Relaxed surfaces of NiIr2O6 (P321)

Miller indices refer to the conventional cell with roughly a = 8.7 Å, c = 4.3 Å. A slab's termination, or an adsorbate's site, needn't be the most stable one. Unless it was free, the lattice is the bulk crystal's, which may come from another functional.

A (21-30) slab (24 Ir, 12 Ni and 72 O atoms, net moment 7.8 μB), relaxed in r2SCAN with the first 44 atoms held:
108
Lattice="4.2779 0 0 0 22.5243 0 0 0 27.2278" pbc="T T F"
Ni 2.105 19.307 11.246
O 1.012 2.603 11.571
O 1.012 10.242 11.615
O 1.062 17.746 11.708
O 3.266 1.151 11.85
O 3.266 8.554 11.94
O 3.216 16.1 12.025
Ir 0 6.847 12.131
Ir 2.139 22.097 12.08
Ni 2.173 14.48 12.175
O 1.062 5.207 12.45
O 1.139 12.867 12.406
O 1.062 20.487 12.366
O 3.266 11.21 12.733
O 3.139 18.847 12.809
O 3.139 3.703 12.853
Ni 0 9.653 13.103
Ir 0 2.17 13.234
Ir 2.139 17.189 13.245
O 1.012 8.07 13.338
O 1.139 0.606 13.449
O 1.139 15.487 13.455
O 3.139 6.41 13.649
O 3.216 21.584 13.633
O 3.216 13.8 13.653
Ir 0 19.943 13.946
Ni 2.105 4.827 14.032
Ir 2.139 12.199 13.985
O 1.012 10.648 14.357
O 1.012 18.286 14.402
O 1.062 3.266 14.494
O 3.266 9.195 14.637
O 3.266 16.599 14.727
O 3.216 1.62 14.811
Ir 2.139 7.617 14.867
Ir 0 14.891 14.918
Ni 2.173 0 14.961
O 1.062 6.007 15.153
O 1.062 13.251 15.237
O 1.139 20.912 15.193
O 3.266 19.255 15.52
O 3.139 4.367 15.595
O 3.139 11.747 15.64
Ni 0 17.698 15.89
O 3.165 17.465 7.196
O 3.063 2.731 7.364
Ni 0.006 16.087 7.627
O 1.124 14.65 7.754
Ir 2.081 1.15 7.864
O 1.096 22.056 7.867
O 3.291 20.167 8.046
O 3.241 5.531 8.115
Ir 4.057 3.935 8.449
Ir 2.333 18.606 8.39
O 0.926 2.275 8.847
O 1.023 17.163 8.815
O 2.829 8.183 9.072
O 3.26 15.551 9.13
O 3.266 0.444 9.164
Ir 1.959 14.041 9.29
Ir 0.04 21.272 9.287
Ni 2.165 6.457 9.362
O 1.152 4.834 9.589
O 1.012 12.466 9.564
O 1.181 19.713 9.609
O 3.234 3.123 10.014
O 3.157 10.781 10.035
O 3.157 18.203 10.114
Ni 0.005 1.577 10.337
Ir 0.002 16.644 10.437
O 1.018 -0.002 10.539
Ir 2.218 9.195 10.479
O 1.073 7.473 10.604
O 1.129 15.079 10.717
O 3.13 13.495 10.826
O 3.201 5.776 10.873
O 3.165 20.865 10.867
Ir 4.256 11.901 11.136
Ir 2.122 4.171 11.202
Ir 2.138 2.723 16.071
Ir 4.267 10.222 16.078
O 1.078 16.117 16.082
O 1.102 8.623 16.209
O 1.131 1.026 16.312
O 3.211 7.018 16.395
O 3.274 21.805 16.367
O 3.21 14.433 16.497
Ir 0.145 5.454 16.736
Ni 2.051 12.838 16.833
Ir 2.153 20.258 16.76
O 1.06 18.676 17.06
O 1.009 3.849 17.17
O 1.011 11.287 17.207
O 3.263 2.083 17.51
O 3.263 9.538 17.52
O 3.372 17.197 17.492
Ni 2.188 8.021 17.625
Ir 4.123 0.426 17.681
Ir 2.103 15.723 17.658
O 1.048 6.537 17.949
O 1.068 21.355 17.97
O 1.405 14.095 18.129
O 3.152 19.742 18.392
Ir 0.218 18.368 18.783
O 1.213 16.783 19.006
O 3.224 22.392 19.208
Ni 2.134 20.926 19.491
O 1.017 19.5 19.996
